Relaxed structures from a DFT study of C on Al's site at the intrinsic stacking fault on (111) in AlAs (F-43m)

They can include metastable forms and reference structures, such as a clean host or a free molecule. Learned potentials proposed many of the starting structures, and made any amorphous part.

A guest at one site (Al95As96C, charge +1), relaxed in r2SCAN:
192
Lattice="12.0466 -6.9551 0 0 13.9102 0 0 0 26.2534" pbc="T T T"
As 10.033 -3.474 2.441
As -0.001 -0.001 2.443
As 4.016 -0.001 2.443
As 2.008 3.478 2.443
As 6.029 3.481 2.441
As 2.008 10.425 2.441
As 6.025 -3.478 2.454
As 8.032 -0.002 2.454
As 10.037 3.477 2.454
As 0 6.956 2.454
As 4.015 6.956 2.454
As 8.03 6.954 2.454
Al 8.034 -4.639 3.274
Al 12.041 -4.634 3.251
Al 6.022 -1.159 3.267
Al 10.042 -1.16 3.274
Al 4.021 2.321 3.251
Al 8.029 2.316 3.274
Al 2.008 5.794 3.267
Al 6.02 5.795 3.274
Al 10.04 5.796 3.267
Al -0.001 9.276 3.274
Al 4.016 9.276 3.274
Al 2.008 12.744 3.25
As 12.039 -4.632 5.715
As 6.024 -1.16 5.734
As 10.048 -1.162 5.745
As 4.024 2.323 5.715
As 8.024 2.312 5.745
As 12.045 2.327 5.745
As 2.008 5.797 5.734
As 6.015 5.793 5.745
As 10.038 5.795 5.734
As 4.018 9.282 5.745
As 8.038 9.267 5.745
As 2.008 12.742 5.715
Al 8.033 -2.32 6.547
Al 2.008 1.159 6.475
Al 8.029 4.635 6.547
Al 2.008 8.117 6.547
Al 10.051 -5.803 6.561
Al 4.016 -2.305 6.561
Al 6.011 1.152 6.561
Al 10.039 1.159 6.558
Al 0.012 4.63 6.561
Al 4.004 4.63 6.561
Al 6.023 8.114 6.558
Al 0 11.606 6.561
As 2.008 1.159 8.931
As 10.066 -5.805 9.039
As 4.01 -2.29 9.039
As 8.028 -2.317 9.01
As 5.996 1.15 9.039
As 10.039 1.159 9.027
As 0.021 4.617 9.039
As 3.994 4.617 9.04
As 8.034 4.638 9.01
As 2.008 8.111 9.01
As 6.023 8.114 9.027
As 0.006 11.62 9.039
Al 6.017 -3.467 9.837
Al 10.036 -3.476 9.825
Al 8.019 0 9.837
Al 6.027 3.48 9.825
Al 10.046 3.488 9.837
Al 0.006 6.944 9.837
Al 4.01 6.944 9.837
Al 8.044 6.956 9.837
Al 2.008 10.429 9.825
Al 0.066 0.038 9.862
Al 3.95 0.038 9.862
Al 2.008 3.402 9.862
As 10.003 -3.456 12.289
As 5.967 -3.429 12.305
As 7.961 0.025 12.305
As 6.06 3.499 12.289
As 10.096 3.527 12.305
As 0.014 6.882 12.305
As 4.002 6.882 12.305
As 8.102 6.98 12.305
As 2.008 10.391 12.289
As 0.286 0.165 12.401
As 3.73 0.165 12.401
As 2.008 3.149 12.401
Al 10.117 -5.74 13.147
Al 12.037 -2.414 13.147
Al 7.997 -2.299 13.135
C 2.008 1.16 13.103
Al 5.945 1.215 13.147
Al 10.039 1.159 13.117
Al 4.025 4.541 13.147
Al 8.065 4.656 13.135
Al 2.008 8.076 13.135
Al 6.023 8.114 13.117
Al 0.088 11.632 13.147
Al 3.928 11.632 13.147
As 2.008 1.16 15.233
As 10.029 -5.784 15.592
As 8.029 -2.317 15.593
As 12.032 -2.315 15.592
As 6.033 1.171 15.592
As 10.039 1.159 15.578
As 4.031 4.64 15.592
As 8.034 4.638 15.593
As 2.008 8.112 15.593
As 6.023 8.114 15.578
As 0.005 11.578 15.592
As 4.011 11.578 15.592
Al 0.009 0.005 16.303
Al 4.007 0.005 16.303
Al 2.008 3.468 16.303
Al 10.032 -3.473 16.426
Al 8.039 -0.001 16.41
Al 12.044 0.008 16.41
Al 6.031 3.482 16.426
Al 10.034 3.472 16.41
Al 4.018 6.963 16.41
Al 8.024 6.954 16.41
Al 2.008 10.425 16.426
Al 6.028 10.427 16.41
As 0.033 0.019 18.78
As 3.983 0.019 18.78
As 2.008 3.44 18.78
As 10.034 -3.475 18.873
As 8.028 0.007 18.86
As 12.043 -0.006 18.86
As 6.028 3.48 18.873
As 10.046 3.477 18.86
As 4.019 6.949 18.86
As 8.035 6.962 18.86
As 2.008 10.427 18.873
As 6.016 10.433 18.86
Al 6.001 -1.146 19.643
Al 2.008 5.77 19.643
Al 10.062 5.809 19.643
Al 8.025 -4.633 19.689
Al 2.008 -1.154 19.661
Al 10.033 -1.156 19.689
Al 0.004 2.316 19.661
Al 4.012 2.316 19.661
Al 8.037 2.323 19.689
Al 6.03 5.799 19.689
Al 0.001 9.267 19.689
Al 4.015 9.267 19.689
As 8.028 -4.635 22.143
As 2.008 -1.155 22.121
As 6.008 -1.151 22.109
As 10.035 -1.158 22.143
As 0.004 2.316 22.121
As 4.012 2.316 22.121
As 8.034 2.32 22.143
As 2.008 5.779 22.109
As 6.027 5.798 22.143
As 10.054 5.804 22.109
As 0 9.269 22.143
As 4.015 9.269 22.143
Al 8.018 -2.311 22.949
Al 8.044 4.644 22.949
Al 2.008 8.099 22.949
Al 10.042 -5.794 22.951
Al 4.012 -2.317 22.951
Al 2.008 1.159 22.953
Al 6.02 1.161 22.951
Al 10.039 1.159 22.968
Al 0 4.633 22.951
Al 4.016 4.633 22.951
Al 6.023 8.114 22.968
Al 0.003 11.593 22.951
As 10.039 -5.795 25.413
As 4.015 -2.319 25.413
As 8.023 -2.314 25.412
As 2.008 1.159 25.413
As 6.023 1.16 25.413
As 10.039 1.159 25.426
As -0.001 4.636 25.413
As 4.016 4.636 25.413
As 8.039 4.641 25.412
As 2.008 8.105 25.412
As 6.023 8.114 25.426
As 0.001 11.591 25.413
Al 6.022 -3.477 26.242
Al 10.033 -3.475 26.229
Al 0 0 26.233
Al 4.016 0 26.233
Al 8.029 0.001 26.242
Al 2.008 3.477 26.233
Al 6.029 3.48 26.229
Al 10.041 3.478 26.242
Al 0 6.953 26.242
Al 4.016 6.953 26.242
Al 8.033 6.956 26.242
Al 2.008 10.426 26.229

A guest at one site (Al95As96C, charge +1), relaxed in r2SCAN:
192
Lattice="12.0466 -6.9551 0 0 13.9102 0 0 0 26.2534" pbc="T T T"
Al 6.032 -3.482 -0.003
Al 6.015 3.473 -0.002
Al 0 6.964 -0.003
As 0 0 2.443
As 8.031 0 2.445
As 4.016 6.955 2.445
As 6.044 -3.49 2.47
As 10.038 -3.472 2.454
As 4.021 -0.002 2.454
As 2.009 3.483 2.454
As 6.003 3.465 2.47
As 10.035 3.474 2.454
As 0 6.979 2.47
As 8.026 6.953 2.454
As 2.012 10.429 2.454
Al 2.01 -1.16 3.249
Al 0 2.32 3.249
Al 10.038 5.795 3.249
Al 8.056 -4.651 3.302
Al 6.031 -1.165 3.267
Al 10.041 -1.15 3.267
Al 3.992 2.304 3.302
Al 8.022 2.315 3.267
Al 2.007 5.806 3.267
Al 6.016 5.79 3.267
Al 0 9.301 3.302
Al 4.025 9.27 3.267
As 2.02 -1.166 5.715
As 6.039 -1.169 5.732
As 10.04 -1.141 5.732
As 0 2.332 5.715
As 8.015 2.31 5.732
As 2.007 5.814 5.732
As 6.008 5.786 5.732
As 10.027 5.789 5.716
As 4.032 9.265 5.732
As 8.08 -4.665 5.792
As 3.967 2.29 5.793
As 0 9.33 5.792
Al 4.03 -2.327 6.532
Al 8.017 4.628 6.532
Al 0 4.653 6.532
Al 10.115 -5.84 6.582
Al 8.051 -2.327 6.555
Al 1.932 1.115 6.582
Al 6.007 1.146 6.555
Al 10.037 1.18 6.555
Al 3.997 4.629 6.555
Al 2.011 8.135 6.555
Al 6.04 8.102 6.555
Al 0 11.68 6.582
As 8.087 -2.361 9.015
As 4.047 -2.336 8.99
As 5.959 1.132 9.015
As 10.048 1.229 9.015
As 3.96 4.594 9.015
As 8.001 4.619 8.99
As 0 4.672 8.99
As 6.089 8.087 9.015
As 1.999 8.184 9.015
As 10.32 -5.958 9.115
As 1.727 0.997 9.115
As 0.001 11.916 9.115
Al 6.056 -3.496 9.835
C 0.001 0 9.818
Al 8.032 0 9.836
Al 5.992 3.459 9.835
Al 0.001 6.992 9.835
Al 4.016 6.955 9.836
Al 10.124 -3.517 9.856
Al 3.939 -0.054 9.856
Al 1.923 3.438 9.856
Al 10.031 3.571 9.856
Al 8.109 6.901 9.856
Al 2.017 10.526 9.856
As 0 0 11.952
As 6.024 -3.478 12.294
As 10.042 -3.463 12.3
As 4.027 -0.01 12.3
As 8.031 0 12.296
As 2.005 3.492 12.3
As 6.023 3.477 12.294
As 10.025 3.472 12.3
As 8.02 6.945 12.3
As 0 6.955 12.294
As 4.016 6.955 12.296
As 2.022 10.427 12.3
Al 10.046 -5.8 13.02
Al 2.001 1.155 13.021
Al 0 11.6 13.02
Al 4.022 -2.322 13.136
Al 8.022 -2.315 13.127
Al 10.041 1.149 13.127
Al 6.031 1.165 13.127
Al 0 4.644 13.136
Al 4.025 4.64 13.127
Al 8.025 4.633 13.136
Al 2.006 8.105 13.127
Al 6.016 8.12 13.127
As 10.067 -5.812 15.507
As 1.981 1.143 15.507
As 0 11.624 15.507
As 4.022 -2.322 15.588
As 8.035 -2.321 15.585
As 6.02 1.157 15.585
As 10.039 1.163 15.585
As 0 4.644 15.588
As 4.013 4.635 15.585
As 8.025 4.633 15.588
As 2.008 8.118 15.585
As 6.027 8.112 15.585
Al 6.029 -3.481 16.411
Al 10.046 -3.494 16.379
Al 0.001 0 16.395
Al 3.999 0.003 16.379
Al 8.032 0 16.409
Al 2.002 3.462 16.379
Al 6.018 3.474 16.411
Al 10.05 3.491 16.379
Al 0.001 6.961 16.411
Al 4.016 6.955 16.409
Al 8.049 6.958 16.379
Al 1.998 10.446 16.379
As 10.039 -3.488 18.841
As 4.007 0.005 18.841
As 2.008 3.467 18.841
As 10.048 3.483 18.841
As 8.041 6.96 18.841
As 1.999 10.438 18.841
As 6.022 -3.477 18.864
As 0 0 18.851
As 8.031 0 18.863
As 6.025 3.478 18.864
As 0 6.954 18.864
As 4.016 6.955 18.863
Al 8.033 -4.638 19.678
Al 2.008 -1.159 19.677
Al 6.016 -1.155 19.674
Al 10.039 -1.168 19.674
Al 0 2.318 19.677
Al 4.015 2.318 19.678
Al 8.039 2.322 19.674
Al 2.008 5.787 19.674
Al 6.031 5.8 19.674
Al 10.04 5.796 19.677
Al 0 9.275 19.678
Al 4.008 9.278 19.674
As 8.032 -4.637 22.137
As 2.009 -1.16 22.139
As 6.02 -1.157 22.136
As 10.039 -1.164 22.136
As 0 2.319 22.139
As 4.016 2.318 22.137
As 8.035 2.321 22.136
As 2.008 5.791 22.136
As 6.028 5.798 22.136
As 10.038 5.795 22.139
As 0 9.274 22.137
As 4.012 9.276 22.136
Al 10.039 -5.796 22.958
Al 4.016 -2.319 22.965
Al 8.029 -2.318 22.955
Al 2.009 1.159 22.958
Al 6.025 1.161 22.955
Al 10.04 1.157 22.955
Al 0 4.637 22.965
Al 4.019 4.637 22.955
Al 8.031 4.636 22.965
Al 2.007 8.112 22.955
Al 6.022 8.117 22.955
Al 0 11.591 22.958
As 10.038 -5.795 25.421
As 4.021 -2.321 25.432
As 8.03 -2.319 25.419
As 2.01 1.16 25.421
As 6.024 1.16 25.419
As 10.04 1.158 25.419
As 0 4.642 25.432
As 4.017 4.636 25.419
As 8.026 4.634 25.432
As 2.007 8.113 25.419
As 6.023 8.115 25.419
As 0 11.59 25.421
Al 10.037 -3.476 26.24
Al 0 0 26.232
Al 4.018 0.001 26.24
Al 8.031 0 26.235
Al 2.01 3.479 26.24
Al 10.039 3.475 26.24
Al 4.016 6.955 26.235
Al 8.029 6.956 26.24
Al 2.008 10.43 26.24

A guest at one site (Al95As96C, charge +1), relaxed in r2SCAN:
192
Lattice="12.0466 -6.9551 0 0 13.9102 0 0 0 26.2534" pbc="T T T"
As 6.016 -3.473 2.436
As 10.039 -3.478 2.438
As 0.001 0 2.44
As 4.016 0 2.438
As 2.009 3.477 2.438
As 6.032 3.482 2.436
As 10.04 3.477 2.438
As 0.001 6.946 2.436
As 8.032 6.956 2.438
As 2.008 10.432 2.438
As 8.032 0 2.452
As 4.016 6.955 2.452
Al 8.027 -4.634 3.254
Al 2.009 -1.16 3.259
Al 6.022 -1.159 3.268
Al 10.04 -1.162 3.268
Al 0.001 2.319 3.259
Al 4.022 2.321 3.254
Al 8.034 2.32 3.268
Al 2.008 5.794 3.268
Al 6.027 5.796 3.268
Al 10.039 5.795 3.259
Al 0.001 9.267 3.254
Al 4.015 9.275 3.268
As 8.026 -4.633 5.718
As 2.01 -1.16 5.722
As 6.023 -1.161 5.734
As 10.042 -1.159 5.734
As 0.001 2.32 5.722
As 4.023 2.322 5.718
As 8.031 2.32 5.734
As 2.007 5.796 5.734
As 6.025 5.794 5.734
As 10.038 5.795 5.722
As 0.001 9.266 5.718
As 4.017 9.275 5.734
Al 10.034 -5.793 6.527
Al 2.014 1.162 6.527
Al 0.001 11.585 6.527
Al 4.014 -2.317 6.554
Al 8.034 -2.319 6.551
Al 6.022 1.157 6.551
Al 10.039 1.162 6.551
Al 0.001 4.634 6.554
Al 4.014 4.636 6.551
Al 8.034 4.638 6.554
Al 2.009 8.117 6.551
Al 6.026 8.112 6.551
As 10.033 -5.792 8.99
As 4.012 -2.316 9.023
As 8.038 -2.321 9.019
As 2.015 1.163 8.99
As 6.019 1.155 9.019
As 10.039 1.166 9.019
As 0.001 4.632 9.023
As 4.01 4.634 9.019
As 8.036 4.639 9.023
As 2.01 8.121 9.019
As 6.029 8.11 9.019
As 0.001 11.584 8.99
Al 6.025 -3.478 9.833
Al 10.043 -3.489 9.847
Al 0.001 0 9.761
Al 4.005 0.003 9.847
Al 8.032 0 9.84
Al 2.006 3.466 9.847
Al 6.023 3.477 9.833
Al 10.048 3.486 9.847
Al 0.001 6.956 9.833
Al 4.016 6.955 9.84
Al 8.043 6.958 9.848
Al 2 10.441 9.847
As 0 0 12.224
As 6.024 -3.478 12.303
As 10.045 -3.507 12.334
As 3.987 0.01 12.334
As 8.031 0 12.317
As 2.003 3.448 12.334
As 6.023 3.477 12.303
As 10.062 3.497 12.334
As 0 6.955 12.303
As 4.016 6.955 12.317
As 8.06 6.965 12.334
As 1.985 10.452 12.334
Al 4.017 -2.319 13.121
Al 8.037 -2.329 13.127
Al 6.012 1.159 13.127
Al 10.045 1.168 13.127
Al 0 4.638 13.121
Al 4.01 4.627 13.127
Al 8.03 4.636 13.121
Al 2.002 8.123 13.127
Al 6.035 8.114 13.127
Al 10.106 -5.835 13.157
Al 1.941 1.12 13.157
Al 0 11.668 13.157
As 8.084 -2.365 15.594
As 4.046 -2.336 15.588
As 5.957 1.136 15.594
As 10.053 1.228 15.595
As 3.962 4.59 15.595
As 8.001 4.619 15.588
As 0 4.672 15.588
As 6.09 8.091 15.595
As 1.994 8.183 15.594
As 10.323 -5.96 15.696
As 1.724 0.995 15.696
As 0 11.919 15.696
Al 6.055 -3.496 16.418
Al 10.117 -3.521 16.431
C 0 0 16.404
Al 3.938 -0.046 16.431
Al 8.031 0 16.401
Al 1.929 3.434 16.431
Al 5.992 3.459 16.418
Al 10.038 3.567 16.431
Al 8.108 6.909 16.431
Al 0 6.991 16.418
Al 4.016 6.955 16.401
Al 2.009 10.522 16.431
As 0 0 18.515
As 6.027 -3.48 18.868
As 10.03 -3.471 18.869
As 4.026 0.004 18.869
As 8.031 0 18.854
As 2.016 3.484 18.869
As 6.019 3.475 18.868
As 10.037 3.466 18.869
As 0 6.96 18.868
As 4.015 6.955 18.854
As 8.021 6.959 18.869
As 2.01 10.422 18.869
Al 1.999 -1.155 19.586
Al 0 2.308 19.586
Al 10.047 5.8 19.586
Al 8.029 -4.636 19.695
Al 6.033 -1.164 19.687
Al 10.038 -1.148 19.687
Al 4.018 2.319 19.695
Al 8.022 2.312 19.687
Al 2.008 5.807 19.687
Al 6.013 5.791 19.687
Al 0 9.271 19.695
Al 4.025 9.267 19.687
As 8.03 -4.636 22.145
As 6.021 -1.155 22.138
As 10.036 -1.164 22.138
As 1.974 -1.14 22.063
As 0 2.28 22.063
As 4.017 2.319 22.145
As 8.036 2.318 22.138
As 2.011 5.791 22.138
As 6.026 5.801 22.138
As 10.072 5.815 22.063
As 0 9.272 22.145
As 4.01 9.273 22.138
Al 10.043 -5.799 22.942
Al 3.994 -2.306 22.921
Al 2.004 1.157 22.942
Al 0 4.611 22.921
Al 8.053 4.649 22.921
Al 0 11.597 22.942
Al 8.027 -2.317 22.965
Al 6.027 1.163 22.965
Al 10.04 1.154 22.965
Al 4.021 4.638 22.965
Al 2.007 8.109 22.965
Al 6.02 8.118 22.965
As 10.043 -5.798 25.402
As 4.002 -2.31 25.387
As 8.029 -2.317 25.42
As 2.005 1.157 25.401
As 6.027 1.161 25.42
As 10.04 1.156 25.42
As 0.001 4.62 25.387
As 4.019 4.638 25.42
As 8.046 4.645 25.387
As 2.008 8.111 25.42
As 6.021 8.116 25.42
As 0.001 11.596 25.401
Al 6.011 -3.47 26.226
Al 10.039 -3.481 26.23
Al 0.001 0 26.233
Al 4.014 0.001 26.23
Al 8.032 0 26.245
Al 2.008 3.474 26.23
Al 6.036 3.485 26.226
Al 10.042 3.479 26.23
Al 0.001 6.941 26.226
Al 4.016 6.955 26.245
Al 8.034 6.957 26.23
Al 2.006 10.434 26.23

A guest at one site (Al95As96C, charge +1), relaxed in r2SCAN:
192
Lattice="12.0466 -6.9551 0 0 13.9102 0 0 0 26.2534" pbc="T T T"
As 10.038 -3.477 2.447
As 0.033 0.019 2.368
As 3.983 0.019 2.368
As 8.029 0.004 2.443
As 12.045 -0.004 2.443
As 2.008 3.439 2.368
As 6.026 3.478 2.447
As 10.044 3.478 2.442
As 4.018 6.951 2.442
As 8.034 6.959 2.443
As 2.008 10.431 2.447
As 6.019 10.433 2.443
Al 2.008 -1.155 3.246
Al 6.002 -1.147 3.227
Al 0.005 2.316 3.246
Al 4.012 2.316 3.246
Al 2.008 5.771 3.227
Al 10.061 5.809 3.227
Al 8.029 -4.634 3.269
Al 10.035 -1.158 3.269
Al 8.035 2.322 3.269
Al 6.028 5.797 3.269
Al 0.002 9.269 3.269
Al 4.015 9.269 3.269
As 8.03 -4.635 5.723
As 2.008 -1.155 5.705
As 6.01 -1.151 5.693
As 10.037 -1.158 5.723
As 0.004 2.316 5.705
As 4.012 2.316 5.705
As 8.034 2.32 5.723
As 2.008 5.78 5.693
As 6.026 5.797 5.723
As 10.053 5.804 5.693
As 0.001 9.271 5.723
As 4.016 9.271 5.723
Al 10.042 -5.795 6.534
Al 4.013 -2.316 6.534
Al 8.02 -2.312 6.53
Al 2.008 1.159 6.537
Al 6.021 1.161 6.534
Al 10.039 1.159 6.548
Al 0.001 4.634 6.534
Al 4.016 4.634 6.534
Al 8.043 4.643 6.53
Al 2.008 8.102 6.53
Al 6.024 8.114 6.548
Al 0.003 11.594 6.534
As 10.04 -5.796 8.995
As 4.016 -2.318 8.995
As 8.026 -2.315 8.992
As 2.008 1.159 8.997
As 6.023 1.159 8.995
As 10.039 1.159 9.007
As 0.001 4.636 8.995
As 4.015 4.636 8.995
As 8.037 4.64 8.992
As 2.008 8.109 8.992
As 6.024 8.114 9.007
As 0 11.593 8.995
Al 6.024 -3.475 9.828
Al 10.037 -3.476 9.818
Al 0 0 9.824
Al 4.016 0 9.824
Al 8.03 -0.001 9.828
Al 2.008 3.478 9.824
Al 6.026 3.479 9.818
Al 10.039 3.48 9.828
Al 0.002 6.954 9.828
Al 4.014 6.954 9.828
Al 8.034 6.954 9.828
Al 2.008 10.43 9.818
As 6.027 -3.475 12.3
As 10.04 -3.478 12.29
As 4.018 -0.001 12.295
As 8.031 -0.005 12.3
As 2.008 3.48 12.295
As 6.023 3.477 12.29
As 10.035 3.48 12.3
As 0.004 6.957 12.3
As 4.012 6.957 12.3
As 8.032 6.951 12.3
As 12.045 6.954 12.295
As 2.008 10.434 12.29
Al 10.038 -5.794 13.119
Al 8.039 -2.323 13.131
Al 12.045 -2.318 13.119
Al 2.008 1.159 13.111
Al 6.025 1.161 13.119
Al 10.039 1.159 13.117
Al 4.018 4.637 13.119
Al 8.024 4.632 13.131
Al 2.008 8.123 13.131
Al 6.024 8.114 13.117
Al 0.001 11.59 13.119
Al 4.015 11.59 13.119
As 4.02 -2.321 15.594
As 8.053 -2.331 15.611
As 2.008 1.159 15.583
As 6.028 1.157 15.594
As 10.039 1.159 15.588
As 0 4.642 15.594
As 4.016 4.642 15.594
As 8.01 4.625 15.611
As 12.043 4.634 15.594
As 2.008 8.139 15.61
As 6.024 8.114 15.588
As 10.035 8.112 15.594
Al 6.033 -3.48 16.407
Al 10.065 -3.492 16.441
Al -0.001 -0.001 16.389
Al 4.017 -0.001 16.389
Al 8.039 -0.006 16.407
Al 2.008 3.479 16.389
Al 5.999 3.463 16.441
Al 10.03 3.475 16.407
Al 8.025 6.949 16.407
Al 0.003 6.964 16.407
Al 4.014 6.964 16.407
Al 2.008 10.462 16.441
As 6.04 -3.484 18.872
As 10.089 -3.506 18.931
As 4.028 -0.007 18.855
As 8.045 -0.01 18.872
As 5.974 3.449 18.931
As 2.008 3.491 18.855
As 10.023 3.471 18.872
As 8.018 6.945 18.872
As 12.035 6.948 18.856
As 0.003 6.972 18.872
As 4.014 6.972 18.872
As 2.008 10.49 18.931
Al 6.037 -1.167 19.677
Al 10.058 -1.167 19.692
Al 2.008 -1.07 19.722
Al 0.078 2.274 19.723
Al 3.939 2.274 19.722
Al 8.015 2.306 19.693
Al 12.045 2.338 19.692
Al 2.008 5.811 19.677
Al 6.005 5.788 19.692
Al 10.026 5.788 19.677
Al 4.018 9.293 19.692
Al 8.048 9.261 19.693
As 6.05 -1.175 22.137
As 2.008 5.826 22.137
As 10.013 5.781 22.137
As 8.094 -4.662 22.152
As 10.092 -1.201 22.152
As 7.969 2.293 22.152
As 5.971 5.754 22.152
As 0.01 9.34 22.152
As 4.007 9.34 22.152
As 2.008 -0.837 22.256
As 0.28 2.157 22.256
As 3.737 2.157 22.256
Al 10.116 -5.841 22.989
Al 8.062 -2.336 22.968
Al 4.017 -2.23 22.989
Al 5.948 1.114 22.989
C 2.009 1.159 22.963
Al 10.04 1.159 22.965
Al 0.078 4.593 22.989
Al 3.939 4.593 22.989
Al 8.001 4.619 22.968
Al 2.008 8.149 22.968
Al 6.024 8.114 22.965
Al 0 11.68 22.989
As 2.008 1.159 25.075
As 8.035 -2.32 25.421
As 12.039 -2.311 25.427
As 6.035 1.162 25.427
As 10.039 1.159 25.416
As 4.024 4.644 25.427
As 8.028 4.635 25.421
As 12.044 4.626 25.427
As 2.008 8.118 25.421
As 6.024 8.114 25.416
As 10.028 8.117 25.427
As 4.019 11.581 25.427
Al 0.009 0.005 26.145
Al 4.008 0.005 26.145
Al 2.008 3.468 26.145
Al 6.034 -3.483 26.246
Al 8.041 -0.006 26.245
Al 10.029 3.472 26.245
Al 8.022 6.949 26.246
Al 0.001 6.967 26.245
Al 4.016 6.966 26.245
Al 10.036 -3.476 26.251
Al 6.027 3.479 26.251
Al 2.008 10.429 26.251

A guest at one site (Al95As96C, charge +1), relaxed in r2SCAN:
192
Lattice="12.0466 -6.9551 0 0 13.9102 0 0 0 26.2534" pbc="T T T"
Al 10.116 -3.52 0.015
Al 3.939 -0.045 0.015
Al 1.931 3.435 0.015
Al 10.038 3.567 0.015
Al 8.107 6.911 0.015
Al 2.009 10.522 0.015
As 0 0.001 2.101
As 6.026 -3.479 2.446
As 8.031 0.001 2.442
As 6.02 3.476 2.446
As 0 6.96 2.446
As 4.015 6.956 2.442
As 10.031 -3.469 2.452
As 4.026 0.003 2.452
As 2.015 3.486 2.452
As 10.036 3.467 2.452
As 8.02 6.959 2.452
As 2.011 10.423 2.452
Al 1.999 -1.154 3.171
Al 0 2.309 3.171
Al 10.047 5.801 3.171
Al 8.028 -4.634 3.276
Al 6.033 -1.165 3.271
Al 10.039 -1.147 3.271
Al 4.018 2.321 3.276
Al 8.021 2.314 3.271
Al 2.007 5.808 3.271
Al 6.013 5.791 3.271
Al 0 9.271 3.276
Al 4.026 9.269 3.271
As 1.975 -1.14 5.647
As 0 2.281 5.647
As 10.072 5.816 5.647
As 8.03 -4.635 5.726
As 6.021 -1.155 5.722
As 10.037 -1.162 5.722
As 4.017 2.32 5.726
As 8.035 2.319 5.722
As 2.01 5.793 5.722
As 6.026 5.8 5.722
As 0 9.273 5.726
As 4.011 9.274 5.722
Al 10.043 -5.798 6.525
Al 3.994 -2.305 6.506
Al 8.027 -2.317 6.547
Al 2.004 1.158 6.525
Al 6.026 1.163 6.547
Al 10.04 1.156 6.547
Al 0 4.612 6.506
Al 4.02 4.638 6.547
Al 8.053 4.65 6.506
Al 2.006 8.111 6.547
Al 6.021 8.118 6.547
Al 0 11.597 6.525
As 10.043 -5.797 8.984
As 4.002 -2.31 8.971
As 8.029 -2.318 9.001
As 2.004 1.158 8.984
As 6.024 1.161 9.001
As 10.04 1.158 9.001
As 0 4.622 8.971
As 4.017 4.638 9.001
As 8.045 4.645 8.971
As 2.007 8.113 9.001
As 6.022 8.116 9.001
As 0 11.597 8.984
Al 6.013 -3.471 9.814
Al 10.04 -3.481 9.82
Al 0 0.001 9.822
Al 4.012 0.002 9.82
Al 8.031 0.001 9.828
Al 2.007 3.475 9.82
Al 6.034 3.485 9.814
Al 10.042 3.481 9.82
Al 0 6.943 9.814
Al 4.016 6.956 9.828
Al 8.035 6.957 9.82
Al 2.005 10.436 9.82
As 6.018 -3.474 12.284
As 10.04 -3.477 12.289
As 0 0.001 12.29
As 4.015 -0.001 12.289
As 8.031 0.001 12.294
As 2.006 3.478 12.289
As 6.028 3.481 12.284
As 10.038 3.48 12.289
As 0 6.95 12.284
As 4.016 6.956 12.294
As 8.032 6.954 12.289
As 2.008 10.435 12.289
Al 10.038 -5.795 13.116
Al 4.015 -2.318 13.123
Al 8.029 -2.32 13.113
Al 2.008 1.16 13.116
Al 6.022 1.162 13.113
Al 10.042 1.159 13.113
Al 0 4.637 13.123
Al 4.017 4.635 13.113
Al 8.031 4.637 13.123
Al 2.005 8.114 13.113
Al 6.024 8.118 13.113
Al 0 11.592 13.116
As 10.038 -5.795 15.587
As 4.021 -2.321 15.597
As 8.031 -2.319 15.584
As 2.009 1.161 15.587
As 6.022 1.161 15.584
As 10.04 1.16 15.584
As 0 4.643 15.597
As 4.016 4.636 15.584
As 8.026 4.634 15.597
As 2.007 8.115 15.584
As 6.024 8.116 15.584
As 0 11.591 15.587
Al 6.032 -3.482 16.416
Al 10.037 -3.476 16.405
Al 0 0.001 16.397
Al 4.017 0.002 16.405
Al 8.031 0.001 16.399
Al 2.01 3.479 16.405
Al 6.015 3.473 16.416
Al 10.039 3.476 16.405
Al 0 6.966 16.416
Al 4.016 6.956 16.399
Al 8.03 6.957 16.405
Al 2.008 10.431 16.405
As 6.044 -3.489 18.888
As 10.038 -3.472 18.872
As 0 0.001 18.861
As 4.02 -0.002 18.872
As 8.031 0.001 18.863
As 2.008 3.484 18.872
As 6.002 3.466 18.888
As 10.034 3.475 18.872
As 0 6.98 18.888
As 4.015 6.956 18.863
As 8.026 6.953 18.872
As 2.012 10.43 18.872
Al 8.056 -4.65 19.72
Al 2.009 -1.159 19.668
Al 6.031 -1.165 19.685
Al 10.041 -1.149 19.685
Al 0 2.321 19.668
Al 3.991 2.305 19.72
Al 8.022 2.316 19.685
Al 2.006 5.806 19.685
Al 6.016 5.79 19.685
Al 10.037 5.796 19.668
Al 0 9.303 19.72
Al 4.025 9.271 19.685
As 2.02 -1.165 22.135
As 0 2.333 22.135
As 10.027 5.79 22.135
As 8.081 -4.665 22.21
As 6.037 -1.169 22.15
As 10.041 -1.141 22.15
As 3.966 2.29 22.21
As 8.015 2.312 22.15
As 2.006 5.814 22.15
As 6.009 5.786 22.15
As 0 9.332 22.21
As 4.031 9.267 22.15
Al 10.116 -5.84 23.002
Al 4.029 -2.325 22.955
Al 8.05 -2.326 22.972
Al 1.931 1.115 23.002
Al 6.007 1.148 22.972
Al 10.036 1.18 22.972
Al 3.997 4.63 22.972
Al 8.018 4.63 22.955
Al 0 4.653 22.955
Al 2.01 8.135 22.972
Al 6.04 8.103 22.972
Al 0 11.682 23.002
As 8.084 -2.359 25.431
As 4.042 -2.333 25.416
As 5.96 1.135 25.431
As 10.048 1.227 25.431
As 3.962 4.596 25.431
As 8.004 4.622 25.416
As 0 4.668 25.416
As 6.086 8.09 25.431
As 1.998 8.182 25.431
As 10.318 -5.956 25.536
As 1.728 0.998 25.536
As 0 11.915 25.536
Al 6.054 -3.494 26.247
C 0 0.001 26.243
Al 8.031 0.001 26.244
Al 5.993 3.461 26.247
Al 0 6.991 26.247
Al 4.016 6.956 26.244
